Relaxed surfaces of Tm6TaO12 (R-3)

Miller indices refer to the conventional cell with roughly a = 9.7 Å, c = 9.2 Å. A slab's termination, or an adsorbate's site, needn't be the most stable one. Unless it was free, the lattice is the bulk crystal's, which may come from another functional.

A (0001) slab with O added as an adsorbate (37 O, 3 Ta and 18 Tm atoms, net moment 2.7 μB), relaxed in RPBE with the first 35 atoms held:
58
Lattice="9.7869 0 0 4.8934 8.4757 0 0 0 23.5955" pbc="T T F"
O 1.747 0.399 6.528
O 8.568 1.314 6.528
O 4.365 6.763 6.528
O 11.008 4.104 6.844
O 7.838 5.366 6.844
O 10.515 7.481 6.844
Ta 0 0 7.325
Tm 8.958 3.486 7.339
Tm 12.075 6.015 7.339
Tm 8.327 7.45 7.339
Tm 6.468 0.927 7.694
Tm 2.463 2.411 7.694
Tm 5.75 5.137 7.694
O 4.176 1.019 7.941
O 6.816 3.107 7.941
O 3.688 4.35 7.941
O 10.307 1.665 8.561
O 6.075 7.193 8.561
O 12.978 8.094 8.561
O 9.09 4.074 9.487
O 11.501 5.835 9.487
O 8.77 7.042 9.487
O 6.165 1.214 9.885
O 2.863 2.53 9.885
O 5.653 4.732 9.885
Tm 4.086 0.695 10.35
Tm 7.142 3.192 10.35
Tm 3.452 4.589 10.35
Ta 9.787 5.65 10.548
Tm 10.594 2.131 10.746
Tm 6.335 6.711 10.746
Tm 12.432 8.109 10.746
O 2.031 0.295 11.211
O 8.516 1.611 11.211
O 4.134 6.569 11.211
O 10.809 4.257 11.607
O 8.075 5.469 11.645
O 10.477 7.213 11.624
O 4.386 1.219 12.504
O 3.707 4.109 12.539
O 6.674 3.186 12.575
O 12.741 8.183 13.115
O 6.08 6.99 13.173
O 10.481 1.906 13.253
Tm 2.431 0.437 13.406
Tm 8.236 1.748 13.373
Tm 4.046 6.204 13.391
Tm 11.576 3.823 13.682
Ta 4.987 2.773 13.777
Tm 7.411 5.426 13.779
Tm 10.636 7.729 13.791
O 11.785 5.9 14.279
O 8.553 7.261 14.268
O 5.411 4.548 14.535
O 6.14 1.451 14.587
O 3.244 2.392 14.595
O 9.393 4.366 14.614
O 8.429 3.539 15.073

A (0001) slab with O added as an adsorbate (37 O, 3 Ta and 18 Tm atoms, net moment 2.6 μB), relaxed in RPBE with the first 35 atoms held:
58
Lattice="9.7869 0 0 4.8934 8.4757 0 0 0 23.5955" pbc="T T F"
O 1.747 0.399 6.528
O 8.568 1.314 6.528
O 4.365 6.763 6.528
O 11.008 4.104 6.844
O 7.838 5.366 6.844
O 10.515 7.481 6.844
Ta 0 0 7.325
Tm 8.958 3.486 7.339
Tm 12.075 6.015 7.339
Tm 8.327 7.45 7.339
Tm 6.468 0.927 7.694
Tm 2.463 2.411 7.694
Tm 5.75 5.137 7.694
O 4.176 1.019 7.941
O 6.816 3.107 7.941
O 3.688 4.35 7.941
O 10.307 1.665 8.561
O 6.075 7.193 8.561
O 12.978 8.094 8.561
O 9.09 4.074 9.487
O 11.501 5.835 9.487
O 8.77 7.042 9.487
O 6.165 1.214 9.885
O 2.863 2.53 9.885
O 5.653 4.732 9.885
Tm 4.086 0.695 10.35
Tm 7.142 3.192 10.35
Tm 3.452 4.589 10.35
Ta 9.787 5.65 10.548
Tm 10.594 2.131 10.746
Tm 6.335 6.711 10.746
Tm 12.432 8.109 10.746
O 2.031 0.295 11.211
O 8.516 1.611 11.211
O 4.134 6.569 11.211
O 10.821 4.277 11.602
O 8.114 5.495 11.632
O 10.552 7.245 11.647
O 4.355 1.129 12.546
O 6.62 3.232 12.539
O 3.766 4.046 12.513
O 10.541 1.858 13.104
O 6.11 6.91 13.102
O 12.986 8.165 13.33
Tm 2.376 0.397 13.391
Tm 8.289 2.051 13.466
Tm 4.133 6.007 13.465
Ta 4.896 2.773 13.756
Tm 11.247 3.867 13.757
Tm 7.514 5.337 13.785
Tm 10.506 7.767 13.81
O 11.778 5.962 14.182
O 9.082 3.891 14.275
O 8.558 7.226 14.316
O 6.153 1.442 14.494
O 13.644 8.415 14.517
O 3.171 2.432 14.587
O 5.439 4.495 14.583

A (0001) slab with CO added as an adsorbate (1 C, 37 O, 3 Ta and 18 Tm atoms, net moment 0.9 μB), relaxed in RPBE with the first 35 atoms held:
59
Lattice="9.7869 0 0 4.8934 8.4757 0 0 0 23.5955" pbc="T T F"
O 1.747 0.399 6.528
O 8.568 1.314 6.528
O 4.365 6.763 6.528
O 11.008 4.104 6.844
O 7.838 5.366 6.844
O 10.515 7.481 6.844
Ta 0 0 7.325
Tm 8.958 3.486 7.339
Tm 12.075 6.015 7.339
Tm 8.327 7.45 7.339
Tm 6.468 0.927 7.694
Tm 2.463 2.411 7.694
Tm 5.75 5.137 7.694
O 4.176 1.019 7.941
O 6.816 3.107 7.941
O 3.688 4.35 7.941
O 10.307 1.665 8.561
O 6.075 7.193 8.561
O 12.978 8.094 8.561
O 9.09 4.074 9.487
O 11.501 5.835 9.487
O 8.77 7.042 9.487
O 6.165 1.214 9.885
O 2.863 2.53 9.885
O 5.653 4.732 9.885
Tm 4.086 0.695 10.35
Tm 7.142 3.192 10.35
Tm 3.452 4.589 10.35
Ta 9.787 5.65 10.548
Tm 10.594 2.131 10.746
Tm 6.335 6.711 10.746
Tm 12.432 8.109 10.746
O 2.031 0.295 11.211
O 8.516 1.611 11.211
O 4.134 6.569 11.211
O 10.802 4.237 11.619
O 8.055 5.478 11.619
O 10.503 7.236 11.619
O 4.348 1.089 12.626
O 6.67 3.221 12.626
O 3.663 4.166 12.626
O 10.465 1.835 13.256
O 6.144 6.971 13.256
O 12.752 8.145 13.256
Tm 2.317 0.456 13.374
Tm 8.233 1.779 13.374
Tm 4.13 6.241 13.374
Tm 11.377 3.809 13.702
Tm 7.397 5.194 13.702
Tm 10.587 7.948 13.702
Ta 4.893 2.825 13.85
O 9.296 4.326 14.448
O 11.179 5.887 14.448
O 8.886 6.738 14.448
O 6.138 1.547 14.606
O 3.164 2.387 14.606
O 5.378 4.542 14.606
C 9.787 5.65 15.142
O 9.787 5.65 16.366

A (0001) slab with CO added as an adsorbate (1 C, 37 O, 3 Ta and 18 Tm atoms, net moment 0.9 μB), relaxed in RPBE with the first 35 atoms held:
59
Lattice="9.7869 0 0 4.8934 8.4757 0 0 0 23.5955" pbc="T T F"
O 1.747 0.399 6.528
O 8.568 1.314 6.528
O 4.365 6.763 6.528
O 11.008 4.104 6.844
O 7.838 5.366 6.844
O 10.515 7.481 6.844
Ta 0 0 7.325
Tm 8.958 3.486 7.339
Tm 12.075 6.015 7.339
Tm 8.327 7.45 7.339
Tm 6.468 0.927 7.694
Tm 2.463 2.411 7.694
Tm 5.75 5.137 7.694
O 4.176 1.019 7.941
O 6.816 3.107 7.941
O 3.688 4.35 7.941
O 10.307 1.665 8.561
O 6.075 7.193 8.561
O 12.978 8.094 8.561
O 9.09 4.074 9.487
O 11.501 5.835 9.487
O 8.77 7.042 9.487
O 6.165 1.214 9.885
O 2.863 2.53 9.885
O 5.653 4.732 9.885
Tm 4.086 0.695 10.35
Tm 7.142 3.192 10.35
Tm 3.452 4.589 10.35
Ta 9.787 5.65 10.548
Tm 10.594 2.131 10.746
Tm 6.335 6.711 10.746
Tm 12.432 8.109 10.746
O 2.031 0.295 11.211
O 8.516 1.611 11.211
O 4.134 6.569 11.211
O 8.082 5.492 11.646
O 10.498 7.253 11.618
O 10.776 4.268 11.668
O 4.315 1.092 12.618
O 6.547 3.25 12.567
O 3.644 4.188 12.627
O 10.496 1.778 13.155
O 6.181 6.944 13.243
O 12.727 8.089 13.306
Tm 2.301 0.448 13.363
Tm 8.204 1.864 13.396
Tm 4.175 6.249 13.36
Tm 10.591 8.06 13.65
Tm 7.396 5.075 13.724
Ta 4.8 2.878 13.828
Tm 11.109 3.759 13.783
O 8.97 3.722 14.227
O 6.076 1.58 14.569
O 3.074 2.426 14.596
O 5.353 4.55 14.632
O 8.882 6.857 14.637
O 10.965 5.97 14.712
C 9.791 6.135 15.401
O 9.568 5.736 16.525

A (0001) slab (36 O, 3 Ta and 18 Tm atoms, net moment 2.7 μB), relaxed in RPBE with the first 35 atoms held:
57
Lattice="9.7869 0 0 4.8934 8.4757 0 0 0 23.5955" pbc="T T F"
O 1.747 0.399 6.528
O 8.568 1.314 6.528
O 4.365 6.763 6.528
O 11.008 4.104 6.844
O 7.838 5.366 6.844
O 10.515 7.481 6.844
Ta 0 0 7.325
Tm 8.958 3.486 7.339
Tm 12.075 6.015 7.339
Tm 8.327 7.45 7.339
Tm 6.468 0.927 7.694
Tm 2.463 2.411 7.694
Tm 5.75 5.137 7.694
O 4.176 1.019 7.941
O 6.816 3.107 7.941
O 3.688 4.35 7.941
O 10.307 1.665 8.561
O 6.075 7.193 8.561
O 12.978 8.094 8.561
O 9.09 4.074 9.487
O 11.501 5.835 9.487
O 8.77 7.042 9.487
O 6.165 1.214 9.885
O 2.863 2.53 9.885
O 5.653 4.732 9.885
Tm 4.086 0.695 10.35
Tm 7.142 3.192 10.35
Tm 3.452 4.589 10.35
Ta 9.787 5.65 10.548
Tm 10.594 2.131 10.746
Tm 6.335 6.711 10.746
Tm 12.432 8.109 10.746
O 2.031 0.295 11.211
O 8.516 1.611 11.211
O 4.134 6.569 11.211
O 10.803 4.258 11.609
O 8.073 5.467 11.609
O 10.485 7.227 11.609
O 4.373 1.161 12.534
O 6.595 3.206 12.534
O 3.713 4.108 12.534
O 10.505 1.805 13.155
O 6.098 6.951 13.155
O 12.758 8.195 13.155
Tm 2.43 0.414 13.402
Tm 8.213 1.897 13.402
Tm 4.037 6.164 13.402
Ta 4.893 2.825 13.771
Tm 11.245 3.851 13.757
Tm 7.499 5.288 13.757
Tm 10.617 7.813 13.757
O 9.057 3.82 14.253
O 11.737 5.934 14.253
O 8.566 7.198 14.253
O 6.113 1.511 14.569
O 3.146 2.426 14.569
O 5.422 4.538 14.569

A (0001) slab with N added as an adsorbate (1 N, 36 O, 3 Ta and 18 Tm atoms, net moment 1.9 μB), relaxed in RPBE with the first 35 atoms held:
58
Lattice="9.7869 0 0 4.8934 8.4757 0 0 0 23.5955" pbc="T T F"
O 1.747 0.399 6.528
O 8.568 1.314 6.528
O 4.365 6.763 6.528
O 11.008 4.104 6.844
O 7.838 5.366 6.844
O 10.515 7.481 6.844
Ta 0 0 7.325
Tm 8.958 3.486 7.339
Tm 12.075 6.015 7.339
Tm 8.327 7.45 7.339
Tm 6.468 0.927 7.694
Tm 2.463 2.411 7.694
Tm 5.75 5.137 7.694
O 4.176 1.019 7.941
O 6.816 3.107 7.941
O 3.688 4.35 7.941
O 10.307 1.665 8.561
O 6.075 7.193 8.561
O 12.978 8.094 8.561
O 9.09 4.074 9.487
O 11.501 5.835 9.487
O 8.77 7.042 9.487
O 6.165 1.214 9.885
O 2.863 2.53 9.885
O 5.653 4.732 9.885
Tm 4.086 0.695 10.35
Tm 7.142 3.192 10.35
Tm 3.452 4.589 10.35
Ta 9.787 5.65 10.548
Tm 10.594 2.131 10.746
Tm 6.335 6.711 10.746
Tm 12.432 8.109 10.746
O 2.031 0.295 11.211
O 8.516 1.611 11.211
O 4.134 6.569 11.211
O 10.782 4.182 11.673
O 8.082 5.451 11.664
O 10.497 7.155 11.662
O 6.569 3.188 12.548
O 4.399 1.125 12.556
O 3.707 4.137 12.595
O 12.724 8.168 13.115
O 6.117 6.94 13.187
Tm 8.011 1.759 13.368
Tm 4.06 6.256 13.378
Tm 2.547 0.334 13.471
Tm 11.588 3.929 13.711
O 10.336 1.782 13.75
Ta 4.947 2.803 13.798
Tm 7.423 5.382 13.759
Tm 10.65 7.708 13.801
O 11.803 5.897 14.332
O 8.589 7.166 14.302
O 9.171 3.596 14.459
O 6.13 1.466 14.597
O 3.192 2.369 14.559
O 5.477 4.495 14.609
N 9.846 2.503 14.937

A (0001) slab with C added as an adsorbate (1 C, 36 O, 3 Ta and 18 Tm atoms, net moment 1 μB), relaxed in RPBE with the first 35 atoms held:
58
Lattice="9.7869 0 0 4.8934 8.4757 0 0 0 23.5955" pbc="T T F"
O 1.747 0.399 6.528
O 8.568 1.314 6.528
O 4.365 6.763 6.528
O 11.008 4.104 6.844
O 7.838 5.366 6.844
O 10.515 7.481 6.844
Ta 0 0 7.325
Tm 8.958 3.486 7.339
Tm 12.075 6.015 7.339
Tm 8.327 7.45 7.339
Tm 6.468 0.927 7.694
Tm 2.463 2.411 7.694
Tm 5.75 5.137 7.694
O 4.176 1.019 7.941
O 6.816 3.107 7.941
O 3.688 4.35 7.941
O 10.307 1.665 8.561
O 6.075 7.193 8.561
O 12.978 8.094 8.561
O 9.09 4.074 9.487
O 11.501 5.835 9.487
O 8.77 7.042 9.487
O 6.165 1.214 9.885
O 2.863 2.53 9.885
O 5.653 4.732 9.885
Tm 4.086 0.695 10.35
Tm 7.142 3.192 10.35
Tm 3.452 4.589 10.35
Ta 9.787 5.65 10.548
Tm 10.594 2.131 10.746
Tm 6.335 6.711 10.746
Tm 12.432 8.109 10.746
O 2.031 0.295 11.211
O 8.516 1.611 11.211
O 4.134 6.569 11.211
O 10.774 4.229 11.704
O 8.062 5.506 11.704
O 10.524 7.216 11.704
O 4.351 1.079 12.708
O 6.677 3.229 12.708
O 3.652 4.168 12.708
O 10.442 1.852 13.347
O 6.17 6.983 13.347
O 12.749 8.117 13.347
Tm 2.288 0.473 13.351
Tm 8.233 1.745 13.351
Tm 4.159 6.257 13.351
Tm 11.413 3.791 13.712
Tm 7.364 5.172 13.712
Tm 10.584 7.988 13.712
Ta 4.893 2.825 13.907
O 9.313 4.39 14.643
O 11.115 5.87 14.643
O 8.933 6.691 14.643
O 6.135 1.54 14.668
O 3.16 2.393 14.668
O 5.386 4.543 14.668
C 9.787 5.65 15.027
